Relaxed structures: V2S

One point defect at a time was put into V2S: S vacancy; S-on-V antisite (14-fold site). The perfect cell has 24 atoms. Its lattice was held, and the atoms relaxed.

V2S (P4/nmm), relaxed in rVV10:
{"group": "P4/nmm", "origin": 2, "cell": {"a": 3.106, "c": 9.177}, "sites": [["S", "2c", 0.25, 0.25, 0.3494], ["V", "2c", 0.25, 0.25, 0.0744], ["V", "2c", 0.25, 0.25, 0.7583]]}

A neutral S vacancy in V2S (P4/nmm), 24-atom cell, relaxed in r2SCAN+D3(BJ):
{"group": "I4mm", "cell": {"a": 6.125, "c": 17.672}, "sites": [["S", "2a", 0, 0, 0.6777], ["S", "4b", 0, 0.5, 0.1752], ["S", "8c", 0.2486, 0.2486, 0.322], ["V", "2a", 0, 0, 0.0436], ["V", "2a", 0, 0, 0.3757], ["V", "2a", 0, 0, 0.5396], ["V", "2a", 0, 0, 0.8764], ["V", "4b", 0, 0.5, 0.0384], ["V", "4b", 0, 0.5, 0.3761], ["V", "8c", 0.2492, 0.2492, 0.9624], ["V", "8c", 0.2496, 0.2496, 0.1238]]}

A neutral S vacancy in V2S (P4/nmm), 24-atom cell, relaxed in rVV10:
{"group": "I4mm", "cell": {"a": 6.212, "c": 18.353}, "sites": [["S", "2a", 0, 0, 0.6747], ["S", "4b", 0, 0.5, 0.1722], ["S", "8c", 0.2491, 0.2491, 0.3253], ["V", "2a", 0, 0, 0.0416], ["V", "2a", 0, 0, 0.379], ["V", "2a", 0, 0, 0.5383], ["V", "2a", 0, 0, 0.8803], ["V", "4b", 0, 0.5, 0.0373], ["V", "4b", 0, 0.5, 0.3795], ["V", "8c", 0.2493, 0.2493, 0.9633], ["V", "8c", 0.2495, 0.2495, 0.1197]]}

A neutral S-on-V antisite (14-fold site) in V2S (P4/nmm), 24-atom cell, relaxed in r2SCAN+D3(BJ):
{"group": "I4mm", "cell": {"a": 6.125, "c": 17.672}, "sites": [["S", "2a", 0, 0, 0.176], ["S", "2a", 0, 0, 0.685], ["S", "2a", 0, 0, 0.9964], ["S", "4b", 0, 0.5, 0.1799], ["S", "8c", 0.2483, 0.2483, 0.3228], ["V", "2a", 0, 0, 0.3764], ["V", "2a", 0, 0, 0.5425], ["V", "2a", 0, 0, 0.8677], ["V", "4b", 0, 0.5, 0.0422], ["V", "4b", 0, 0.5, 0.3769], ["V", "8c", 0.2456, 0.2456, 0.6281], ["V", "8c", 0.2474, 0.2474, 0.4635]]}

A neutral S-on-V antisite (14-fold site) in V2S (P4/nmm), 24-atom cell, relaxed in rVV10:
{"group": "I4mm", "cell": {"a": 6.212, "c": 18.353}, "sites": [["S", "2a", 0, 0, 0.1732], ["S", "2a", 0, 0, 0.6808], ["S", "2a", 0, 0, 0.9977], ["S", "4b", 0, 0.5, 0.1768], ["S", "8c", 0.2488, 0.2488, 0.3257], ["V", "2a", 0, 0, 0.3804], ["V", "2a", 0, 0, 0.5413], ["V", "2a", 0, 0, 0.8719], ["V", "4b", 0, 0.5, 0.0412], ["V", "4b", 0, 0.5, 0.3805], ["V", "8c", 0.246, 0.246, 0.6244], ["V", "8c", 0.2465, 0.2465, 0.4644]]}
